Relaxed structures from a DFT study of Nb(N(CH3)2)4 adsorbed on Si-terminated NbSi2(10-12)

They can include metastable forms and reference structures, such as a clean host or a free molecule. Learned potentials proposed many of the starting structures, and made any amorphous part.

A slab (C8H24N4Nb37Si80), relaxed in rev-vdW-DF2 with the first 60 atoms held:
153
Lattice="14.3393 0 0 -1.4309 14.2677 0 0 0 25" pbc="T T F"
Si 10.837 1.617 6
Si 6.56 2.243 6.037
Si -0.275 5.184 6
Si 9.787 5.81 6.037
Si 2.952 8.751 6
Si 13.014 9.377 6.037
Si 6.179 12.318 6
Si 1.902 12.944 6.037
Si 13.782 0.504 6.487
Si 2.67 4.071 6.487
Si 5.897 7.638 6.487
Si 9.124 11.205 6.487
Nb 8.364 0.541 6.881
Si 4.105 1.081 6.863
Nb 11.592 4.108 6.881
Si 7.332 4.648 6.863
Nb 0.479 7.675 6.881
Si 10.559 8.215 6.863
Nb 3.706 11.241 6.881
Si -0.553 11.782 6.863
Nb 0.284 2.986 7.313
Nb 3.511 6.553 7.313
Nb 6.738 10.12 7.313
Nb 9.965 13.687 7.313
Nb 1.702 0.082 7.744
Nb 4.929 3.648 7.744
Nb 8.156 7.215 7.744
Nb 11.384 10.782 7.744
Si 9.119 3.031 7.763
Si 12.346 6.598 7.763
Si 1.234 10.165 7.763
Si 4.461 13.732 7.763
Si 12.238 1.901 8.138
Si 1.126 5.468 8.138
Si 4.353 9.035 8.138
Si 7.58 12.602 8.138
Si 6.803 2.023 8.588
Si 2.526 2.649 8.626
Si 10.03 5.59 8.588
Si 5.753 6.216 8.626
Si 13.257 9.157 8.588
Si 8.981 9.783 8.626
Si 2.145 12.724 8.588
Si 12.208 13.35 8.626
Si 9.748 0.911 9.076
Si 12.975 4.478 9.076
Si 1.863 8.045 9.076
Si 5.09 11.611 9.076
Nb 4.331 0.947 9.47
Si 0.071 1.487 9.451
Nb 7.558 4.514 9.47
Si 3.298 5.054 9.451
Nb 10.785 8.081 9.47
Si 6.525 8.621 9.451
Nb -0.327 11.648 9.47
Si 9.753 12.188 9.451
Nb 10.589 3.393 9.901
Nb -0.523 6.959 9.901
Nb 2.704 10.526 9.901
Nb 5.931 14.093 9.901
Nb 12.001 0.493 10.295
Si 5.086 3.427 10.32
Nb 0.895 4.057 10.307
Si 8.309 6.999 10.318
Nb 4.125 7.619 10.301
Si 11.527 10.569 10.336
Nb 7.348 11.195 10.303
Si 0.433 14.122 10.32
Si 8.218 2.307 10.707
Si 11.454 5.865 10.704
Si 0.342 9.424 10.716
Si 3.569 13.007 10.703
Si 2.725 2.424 11.248
Si 12.835 3.061 11.172
Si 1.731 6.622 11.168
Si 4.955 10.195 11.177
Si 12.391 13.123 11.227
Si 8.171 13.763 11.161
Si 5.957 6 11.265
Si 9.18 9.592 11.326
Si 5.703 1.326 11.705
Si 8.932 4.895 11.704
Si 12.174 8.461 11.665
Si 1.052 12.015 11.734
Nb 0.301 1.377 12.038
Nb 3.541 4.942 12.029
Nb 6.769 8.518 12.047
Nb 9.992 12.101 12.021
Si 10.454 1.906 12.215
Si 13.696 5.444 12.213
Si 2.575 9.03 12.223
Si 5.799 12.6 12.21
Nb 3.352 0.198 12.405
Nb 6.58 3.769 12.406
Nb 9.816 7.329 12.378
Nb 13.044 10.889 12.459
Nb 0.072 7.986 12.832
Nb 3.328 11.6 12.828
Si 12.25 0.245 12.916
Nb 7.961 0.896 12.859
Si 1.173 3.775 12.946
Nb 11.189 4.449 12.858
Si 4.36 7.366 12.939
Si 7.603 10.95 12.934
Si 4.191 2.637 13.206
Si 7.452 6.209 13.207
Si -0.484 13.35 13.159
Si 10.78 9.865 13.37
Si 12.13 6.872 13.536
Si 12.831 2.629 13.571
Si 8.914 3.307 13.605
Si 1.697 6.134 13.55
Si 4.921 9.734 13.575
Si 8.168 13.344 13.553
Si 4.268 13.997 13.596
Si 0.975 10.335 13.685
H 11.728 13.167 15.124
N 10.591 9.885 15.238
Nb 12.976 10.274 15.347
H 10.053 11.945 15.265
H 9.022 8.455 15.45
N 0.958 10.622 15.532
H 0.83 12.752 15.491
H 0.02 7.225 15.601
H 10.671 7.783 15.61
H 8.723 10.827 15.65
H 2.484 12.108 15.698
H 1.61 8.616 15.823
C 10.038 8.648 15.84
C 9.805 11.011 15.782
C 1.422 11.959 15.967
C 12.149 13.185 16.137
H 2.839 9.855 16.175
H 12.923 13.977 16.166
C 1.764 9.612 16.255
H 13 6.557 16.526
C -0.576 7.361 16.509
N 13.129 8.67 16.543
N 12.717 11.892 16.502
H 11.349 13.472 16.847
H 9.966 8.764 16.932
H 10.016 11.127 16.859
H 1.336 12.047 17.061
H 1.482 9.597 17.321
H 0.079 7.225 17.393
C 12.49 8.833 17.851
H 11.874 9.74 17.9
C -1.153 11.949 17.883
H -0.545 12.858 18.047
H 11.832 7.97 18.058
H -0.54 11.077 18.143
H 12.332 11.996 18.587
H 13.244 8.873 18.661

A slab (C8H24N4Nb37Si80), relaxed in rev-vdW-DF2 with the first 60 atoms held:
153
Lattice="14.3393 0 0 -1.4309 14.2677 0 0 0 25" pbc="T T F"
Si 10.837 1.617 6
Si 6.56 2.243 6.037
Si -0.275 5.184 6
Si 9.787 5.81 6.037
Si 2.952 8.751 6
Si 13.014 9.377 6.037
Si 6.179 12.318 6
Si 1.902 12.944 6.037
Si 13.782 0.504 6.487
Si 2.67 4.071 6.487
Si 5.897 7.638 6.487
Si 9.124 11.205 6.487
Nb 8.364 0.541 6.881
Si 4.105 1.081 6.863
Nb 11.592 4.108 6.881
Si 7.332 4.648 6.863
Nb 0.479 7.675 6.881
Si 10.559 8.215 6.863
Nb 3.706 11.241 6.881
Si -0.553 11.782 6.863
Nb 0.284 2.986 7.313
Nb 3.511 6.553 7.313
Nb 6.738 10.12 7.313
Nb 9.965 13.687 7.313
Nb 1.702 0.082 7.744
Nb 4.929 3.648 7.744
Nb 8.156 7.215 7.744
Nb 11.384 10.782 7.744
Si 9.119 3.031 7.763
Si 12.346 6.598 7.763
Si 1.234 10.165 7.763
Si 4.461 13.732 7.763
Si 12.238 1.901 8.138
Si 1.126 5.468 8.138
Si 4.353 9.035 8.138
Si 7.58 12.602 8.138
Si 6.803 2.023 8.588
Si 2.526 2.649 8.626
Si 10.03 5.59 8.588
Si 5.753 6.216 8.626
Si 13.257 9.157 8.588
Si 8.981 9.783 8.626
Si 2.145 12.724 8.588
Si 12.208 13.35 8.626
Si 9.748 0.911 9.076
Si 12.975 4.478 9.076
Si 1.863 8.045 9.076
Si 5.09 11.611 9.076
Nb 4.331 0.947 9.47
Si 0.071 1.487 9.451
Nb 7.558 4.514 9.47
Si 3.298 5.054 9.451
Nb 10.785 8.081 9.47
Si 6.525 8.621 9.451
Nb -0.327 11.648 9.47
Si 9.753 12.188 9.451
Nb 10.589 3.393 9.901
Nb -0.523 6.959 9.901
Nb 2.704 10.526 9.901
Nb 5.931 14.093 9.901
Nb 12.007 0.484 10.292
Si 5.085 3.43 10.317
Nb 0.896 4.063 10.305
Si 8.315 6.991 10.324
Nb 4.121 7.628 10.306
Si 11.533 10.563 10.329
Nb 7.352 11.203 10.311
Si 0.427 14.124 10.322
Si 8.239 2.297 10.711
Si 11.455 5.867 10.711
Si 0.334 9.441 10.712
Si 3.562 13.004 10.709
Si 12.833 3.035 11.136
Si 2.721 2.425 11.248
Si 1.725 6.636 11.177
Si 9.19 9.555 11.239
Si 4.952 10.202 11.177
Si 8.198 13.794 11.177
Si 5.942 5.996 11.254
Si 12.405 13.127 11.261
Si 5.711 1.337 11.699
Si 8.934 4.903 11.705
Si 12.158 8.46 11.711
Si 1.05 12.028 11.712
Nb 0.307 1.38 12.047
Nb 3.525 4.945 12.041
Nb 6.755 8.505 12.035
Nb 9.974 12.085 12.045
Si 10.47 1.913 12.241
Si 13.698 5.472 12.224
Si 2.577 9.036 12.213
Si 5.826 12.562 12.231
Nb 3.361 0.205 12.402
Nb 6.581 3.766 12.389
Nb 9.807 7.332 12.415
Nb 13.034 10.902 12.413
Nb 11.195 4.468 12.847
Si 12.27 0.267 12.887
Nb 7.993 0.891 12.878
Si 1.168 3.83 12.933
Si 4.385 7.345 12.944
Nb 0.079 8.025 12.866
Si 7.649 10.873 12.9
Nb 3.311 11.581 12.864
Si 4.191 2.632 13.205
Si 7.422 6.195 13.204
Si 10.644 9.77 13.218
Si -0.456 13.333 13.215
Si 13.034 2.851 13.53
Si 1.714 6.207 13.58
Si 12.147 6.864 13.606
Si 4.893 9.702 13.567
Si 1.033 10.433 13.607
Si 4.284 13.973 13.555
Si 8.835 3.276 13.746
Si 8.041 13.187 13.673
H 12.175 0.661 15.291
H 5.878 12.522 15.489
N 7.958 13.011 15.535
Nb 8.868 1.056 15.619
N 8.723 3.408 15.625
H 6.595 3.491 15.585
H 5.714 1.58 15.701
H 6.976 11.12 15.659
H 10.076 12.925 15.732
H 10.792 3.826 15.899
H 9.724 5.261 15.914
H 7.386 5.027 15.991
H 9.241 11.383 15.998
C 6.81 12.172 15.954
C 7.438 3.933 16.132
C 9.814 4.206 16.227
C 9.179 12.472 16.168
C 12.025 1.091 16.29
H 12.562 2.061 16.324
N 10.618 1.27 16.578
H 5.327 0.147 16.679
C 5.908 1.088 16.66
N 7.33 0.814 16.847
H 12.503 0.421 17.031
H 6.703 12.208 17.049
H 7.339 3.702 17.207
H 9.757 4.169 17.326
H 9.164 12.659 17.255
H 5.535 1.736 17.477
C 10.469 1.667 17.978
C 7.552 0.264 18.18
H 9.447 2.002 18.206
H 11.148 2.507 18.209
H 7.145 14.155 18.304
H 5.429 13.689 18.36
H 10.729 0.835 18.661
H 7.362 1.023 18.964

A slab (C8H24N4Nb37Si80, net moment 0.9 μB), relaxed in rev-vdW-DF2 with the first 60 atoms held:
153
Lattice="14.3393 0 0 -1.4309 14.2677 0 0 0 25" pbc="T T F"
Si 10.837 1.617 6
Si 6.56 2.243 6.037
Si -0.275 5.184 6
Si 9.787 5.81 6.037
Si 2.952 8.751 6
Si 13.014 9.377 6.037
Si 6.179 12.318 6
Si 1.902 12.944 6.037
Si 13.782 0.504 6.487
Si 2.67 4.071 6.487
Si 5.897 7.638 6.487
Si 9.124 11.205 6.487
Nb 8.364 0.541 6.881
Si 4.105 1.081 6.863
Nb 11.592 4.108 6.881
Si 7.332 4.648 6.863
Nb 0.479 7.675 6.881
Si 10.559 8.215 6.863
Nb 3.706 11.241 6.881
Si -0.553 11.782 6.863
Nb 0.284 2.986 7.313
Nb 3.511 6.553 7.313
Nb 6.738 10.12 7.313
Nb 9.965 13.687 7.313
Nb 1.702 0.082 7.744
Nb 4.929 3.648 7.744
Nb 8.156 7.215 7.744
Nb 11.384 10.782 7.744
Si 9.119 3.031 7.763
Si 12.346 6.598 7.763
Si 1.234 10.165 7.763
Si 4.461 13.732 7.763
Si 12.238 1.901 8.138
Si 1.126 5.468 8.138
Si 4.353 9.035 8.138
Si 7.58 12.602 8.138
Si 6.803 2.023 8.588
Si 2.526 2.649 8.626
Si 10.03 5.59 8.588
Si 5.753 6.216 8.626
Si 13.257 9.157 8.588
Si 8.981 9.783 8.626
Si 2.145 12.724 8.588
Si 12.208 13.35 8.626
Si 9.748 0.911 9.076
Si 12.975 4.478 9.076
Si 1.863 8.045 9.076
Si 5.09 11.611 9.076
Nb 4.331 0.947 9.47
Si 0.071 1.487 9.451
Nb 7.558 4.514 9.47
Si 3.298 5.054 9.451
Nb 10.785 8.081 9.47
Si 6.525 8.621 9.451
Nb -0.327 11.648 9.47
Si 9.753 12.188 9.451
Nb 10.589 3.393 9.901
Nb -0.523 6.959 9.901
Nb 2.704 10.526 9.901
Nb 5.931 14.093 9.901
Nb 12.007 0.496 10.304
Si 5.077 3.435 10.319
Nb 0.889 4.065 10.305
Si 8.324 6.998 10.323
Si 11.519 10.56 10.307
Nb 7.353 11.198 10.312
Si 0.426 14.141 10.329
Nb 4.139 7.667 10.435
Si 8.224 2.302 10.711
Si 11.445 5.876 10.711
Si 0.299 9.424 10.685
Si 3.562 12.995 10.736
Si 6.042 5.967 11.123
Si 2.721 2.426 11.226
Si 12.827 3.063 11.162
Si 1.744 6.659 11.225
Si 5.003 10.311 11.169
Si 8.179 13.766 11.172
Si 9.198 9.568 11.257
Si 12.395 13.159 11.317
Si 5.72 1.354 11.668
Si 8.94 4.878 11.685
Si 12.139 8.463 11.71
Si 1.101 11.995 11.688
Nb 0.307 1.405 12.019
Nb 3.521 4.919 12.046
Nb 6.8 8.5 12.005
Nb 9.992 12.083 12.036
Si 2.375 9.062 12.124
Si 10.456 1.905 12.216
Si 13.689 5.465 12.211
Si 5.808 12.587 12.23
Nb 3.367 0.195 12.396
Nb 6.571 3.779 12.413
Nb 9.806 7.332 12.412
Nb 13.023 10.9 12.353
Si 12.254 0.264 12.934
Nb 7.959 0.895 12.865
Si 1.169 3.768 12.948
Nb 11.181 4.458 12.864
Nb 0.042 8.025 12.864
Si 7.636 10.901 12.965
Nb 3.291 11.568 13.009
Si 4.521 9.099 13.142
Si 4.16 2.612 13.188
Si 4.966 6.782 13.171
Si 10.659 9.772 13.227
Si 7.44 6.21 13.261
Si -0.344 13.396 13.277
Si 4.244 14.058 13.539
Si 12.865 2.674 13.561
Si 8.911 3.307 13.601
Si 1.585 6.102 13.594
Si 12.127 6.853 13.601
Si 0.889 10.472 13.616
Si 8.158 13.304 13.566
N -0.537 13.316 15.126
H 12.798 11.436 15.222
H 1.458 1.094 15.318
N 3.563 11.328 15.303
H 11.723 12.864 15.258
H 2.658 9.385 15.419
H 5.694 11.38 15.388
H 14.077 0.764 15.646
H 3.584 1.245 15.617
Nb 1.666 12.438 15.598
C 12.692 12.462 15.607
H 4.413 9.419 15.725
H 4.913 12.96 15.659
C 0.765 0.376 15.774
C 3.464 9.97 15.881
C 4.824 11.881 15.85
H 0.714 9.481 16.184
H 5.12 1.259 16.507
C 4.054 0.964 16.567
H 12.684 12.431 16.706
N 2.481 13.804 16.825
H 0.976 0.294 16.853
H 4.879 11.712 16.94
H 3.29 10.025 16.972
C 0.414 9.998 17.101
N 0.832 11.399 17.097
H -0.686 9.922 17.184
H 3.585 1.546 17.386
H 0.85 9.468 17.97
C 3.139 13.475 18.087
H 4.205 13.764 18.055
H 3.075 12.401 18.304
C 0.387 12.012 18.351
H 0.572 13.091 18.36
H -0.694 11.841 18.507
H 2.676 14.033 18.924
H 0.909 11.553 19.212

A slab (C8H24N4Nb37Si80), relaxed in rev-vdW-DF2 with the first 60 atoms held:
153
Lattice="14.3393 0 0 -1.4309 14.2677 0 0 0 25" pbc="T T F"
Si 10.837 1.617 6
Si 6.56 2.243 6.037
Si -0.275 5.184 6
Si 9.787 5.81 6.037
Si 2.952 8.751 6
Si 13.014 9.377 6.037
Si 6.179 12.318 6
Si 1.902 12.944 6.037
Si 13.782 0.504 6.487
Si 2.67 4.071 6.487
Si 5.897 7.638 6.487
Si 9.124 11.205 6.487
Nb 8.364 0.541 6.881
Si 4.105 1.081 6.863
Nb 11.592 4.108 6.881
Si 7.332 4.648 6.863
Nb 0.479 7.675 6.881
Si 10.559 8.215 6.863
Nb 3.706 11.241 6.881
Si -0.553 11.782 6.863
Nb 0.284 2.986 7.313
Nb 3.511 6.553 7.313
Nb 6.738 10.12 7.313
Nb 9.965 13.687 7.313
Nb 1.702 0.082 7.744
Nb 4.929 3.648 7.744
Nb 8.156 7.215 7.744
Nb 11.384 10.782 7.744
Si 9.119 3.031 7.763
Si 12.346 6.598 7.763
Si 1.234 10.165 7.763
Si 4.461 13.732 7.763
Si 12.238 1.901 8.138
Si 1.126 5.468 8.138
Si 4.353 9.035 8.138
Si 7.58 12.602 8.138
Si 6.803 2.023 8.588
Si 2.526 2.649 8.626
Si 10.03 5.59 8.588
Si 5.753 6.216 8.626
Si 13.257 9.157 8.588
Si 8.981 9.783 8.626
Si 2.145 12.724 8.588
Si 12.208 13.35 8.626
Si 9.748 0.911 9.076
Si 12.975 4.478 9.076
Si 1.863 8.045 9.076
Si 5.09 11.611 9.076
Nb 4.331 0.947 9.47
Si 0.071 1.487 9.451
Nb 7.558 4.514 9.47
Si 3.298 5.054 9.451
Nb 10.785 8.081 9.47
Si 6.525 8.621 9.451
Nb -0.327 11.648 9.47
Si 9.753 12.188 9.451
Nb 10.589 3.393 9.901
Nb -0.523 6.959 9.901
Nb 2.704 10.526 9.901
Nb 5.931 14.093 9.901
Si 5.092 3.428 10.313
Nb 0.895 4.067 10.304
Si 8.31 6.999 10.318
Nb 4.121 7.625 10.305
Si 11.531 10.56 10.31
Nb 7.348 11.199 10.305
Si 0.435 14.144 10.328
Nb 12.02 0.501 10.351
Si 8.235 2.299 10.708
Si 11.443 5.888 10.683
Si 0.345 9.427 10.694
Si 3.571 13 10.701
Si 12.834 3.037 11.141
Si 5.948 5.995 11.245
Si 1.729 6.615 11.151
Si 4.952 10.205 11.177
Si 8.182 13.783 11.167
Si 2.7 2.421 11.257
Si 9.171 9.561 11.26
Si 12.391 13.133 11.32
Si 5.739 1.323 11.679
Si 8.922 4.906 11.687
Si 12.15 8.448 11.711
Si 1.06 12.013 11.707
Nb 3.53 4.942 12.049
Nb 6.751 8.513 12.037
Nb 9.981 12.067 12.031
Nb 0.295 1.382 12.17
Si 13.672 5.491 12.19
Si 2.602 9.021 12.19
Si 5.813 12.599 12.21
Si 10.471 1.891 12.266
Nb 13.041 10.87 12.35
Nb 3.395 0.198 12.37
Nb 6.586 3.772 12.394
Nb 9.804 7.335 12.403
Nb 11.196 4.491 12.781
Nb 0.075 8.012 12.845
Nb 7.968 0.893 12.86
Si 1.154 3.924 12.911
Si 4.391 7.376 12.943
Si 7.615 10.918 12.942
Nb 3.307 11.586 12.855
Si 12.232 0.275 13.02
Si 4.245 2.617 13.152
Si 7.42 6.206 13.199
Si 10.663 9.773 13.207
Si -0.353 13.39 13.291
Si 1.055 10.358 13.541
Si 8.14 13.295 13.54
Si 13.191 3.104 13.647
Si 8.921 3.319 13.575
Si 1.841 6.34 13.569
Si 12.143 6.858 13.616
Si 4.93 9.748 13.577
Si 4.271 13.996 13.585
H 2.201 2.917 15.049
H 12.288 11.8 15.138
N -0.41 13.165 15.145
Nb 14.218 0.934 15.221
H 10.462 12.825 15.174
H 1.512 14.057 15.415
H 11.218 2.038 15.54
N 13.172 2.907 15.529
H 1.492 12.276 15.507
H -0.502 11.097 15.658
C -1.131 12.001 15.703
H 11.25 3.811 15.759
H 0.505 4.204 15.807
C 0.934 13.193 15.767
H 3.378 2.034 16.044
C 11.766 2.866 16.007
C 2.382 2.519 16.057
H 13.26 4.962 16.082
C 13.843 4.034 16.216
C 10.391 13.278 16.169
H 9.38 13.72 16.274
N 12.842 0.026 16.364
N 1.348 1.578 16.453
H 2.436 3.372 16.762
H 12.949 12.198 16.756
H 10.483 12.478 16.928
H 0.831 13.235 16.862
H 11.757 2.747 17.1
H 13.923 3.815 17.294
C 12.802 0.448 17.766
C 1.565 1.199 17.844
H 13.392 1.355 17.943
H 2.635 0.977 18.017
H 0.989 0.311 18.128
H 11.759 0.663 18.063
H 11.741 13.915 18.436
H 1.292 2.027 18.528
